Relaxed structures from a DFT study of a free-standing (0001) film of 6 cation layers cut from α (corundum, R-3c) Ga2O3; indexed on a 5.0 × 5.0 × 13.4 Å cell, with 2 H2O taken up on each face per 22 Å² cell

They can include metastable forms, forms that only their symmetry keeps from distorting, and reference structures, such as a clean host or a free molecule. Many lattices were held, and may come from another functional. Learned potentials proposed many of the starting structures, and made any amorphous part.

A film (12 Ga, 8 H and 22 O atoms), relaxed in r2SCAN+rVV10:
42
Lattice="4.9907 0 0 2.4954 4.3221 0 0 0 30.8" pbc="T T F"
H 4.601 0.484 6.975
H 2.841 2.56 7.091
H 2.118 1.173 7.329
O 2.989 1.611 7.317
O 0.359 0.009 7.368
H 3.618 1.668 8.847
Ga 2.644 4.263 9.188
O 4.137 1.489 9.697
O 1.837 0.09 9.848
O 1.765 2.799 9.853
Ga 5.076 2.94 10.706
Ga 2.489 1.461 11.11
O 5.758 1.573 12.024
O 3.499 2.86 12.041
O 5.776 4.256 12.062
Ga 2.52 4.318 12.868
Ga 4.999 2.877 13.471
O 4.259 1.311 14.299
O 1.75 3.006 14.278
O 4.015 4.319 14.277
Ga 2.51 1.436 15.094
Ga 2.503 4.321 15.707
O 3.25 0.125 16.501
O 0.998 1.439 16.524
O 3.263 2.752 16.523
Ga 5.005 2.881 17.33
Ga 2.494 1.441 17.932
O 4.229 1.503 18.739
O 6.506 2.899 18.76
O 4.247 4.186 18.777
Ga 2.527 4.297 19.692
Ga 4.93 2.819 20.094
O 3.251 2.96 20.948
O 5.674 1.346 20.953
O 5.87 4.27 21.104
Ga 2.372 1.495 21.613
H 6.388 4.089 21.954
O 2.162 1.424 23.433
H 0.403 0.259 23.472
O 7.018 4.143 23.484
H 2.175 3.194 23.71
H 2.911 0.948 23.825

A film (12 Ga, 8 H and 22 O atoms), relaxed in r2SCAN+rVV10:
42
Lattice="4.9907 0 0 2.4954 4.3221 0 0 0 30.9" pbc="T T F"
H 2.283 3.727 7.018
H 1.366 1.165 7.134
O 4.816 0.291 7.411
H 2.928 1.233 7.371
O 2.113 1.768 7.359
H 1.749 2.285 8.89
Ga 4.98 0.144 9.231
O 1.645 2.824 9.74
O 1.698 0.115 9.896
O 4.006 1.531 9.89
Ga 4.91 2.911 10.749
Ga 2.493 1.411 11.153
O 5.766 1.588 12.084
O 3.419 2.861 12.104
O 5.752 4.188 12.069
Ga 4.994 0.01 12.912
Ga 5 2.881 13.514
O 1.516 0 14.319
O 4.241 1.311 14.323
O 6.728 3.019 14.343
Ga 2.498 1.441 15.138
Ga 0 0 15.75
O 3.243 0.136 16.549
O 0.986 1.443 16.566
O 3.259 2.755 16.567
Ga 4.999 2.889 17.374
Ga 2.488 1.448 17.977
O 4.222 1.513 18.788
O 6.5 2.907 18.802
O 4.239 4.193 18.82
Ga 2.52 4.308 19.735
Ga 4.922 2.828 20.141
O 5.672 1.357 21
O 3.243 2.976 21
O 5.857 4.282 21.142
Ga 2.368 1.515 21.673
H 6.385 4.078 21.975
H 0.363 0.304 23.535
O 2.285 1.288 23.491
O 7.014 4.122 23.54
H 3.804 0.416 23.827
H 2.192 2.172 23.882

A film (12 Ga, 8 H and 22 O atoms), relaxed in r2SCAN+rVV10:
42
Lattice="4.9907 0 0 2.4954 4.3221 0 0 0 30.9" pbc="T T F"
H 4.212 0.1 7.014
H 1.547 0.62 7.069
O 2.438 0.931 7.357
H 2.419 1.905 7.363
O 2.528 4.061 7.405
H 2.161 0.365 8.919
Ga 7.363 4.249 9.222
O 1.72 0.01 9.753
O 4.04 1.416 9.895
O 1.666 2.709 9.894
Ga 5.008 2.796 10.753
Ga 2.524 1.456 11.16
O 5.796 1.532 12.106
O 3.483 2.887 12.074
O 5.728 4.202 12.091
Ga 7.48 4.32 12.916
Ga 4.991 2.892 13.519
O 4.235 1.319 14.327
O 6.73 3.017 14.328
O 4.001 4.318 14.345
Ga 2.495 1.442 15.143
Ga 4.99 0.006 15.755
O 3.242 0.138 16.551
O 0.982 1.452 16.57
O 3.251 2.758 16.574
Ga 4.993 2.895 17.379
Ga 2.482 1.456 17.982
O 4.216 1.519 18.792
O 6.493 2.913 18.808
O 4.232 4.2 18.822
Ga 2.513 4.314 19.739
Ga 4.916 2.834 20.145
O 5.665 1.362 21.004
O 3.237 2.981 21.004
O 5.85 4.287 21.145
Ga 2.362 1.519 21.676
H 6.378 4.082 21.979
H 0.354 0.301 23.535
O 2.278 1.287 23.493
O 7.005 4.12 23.541
H 3.796 0.415 23.829
H 2.184 2.169 23.886
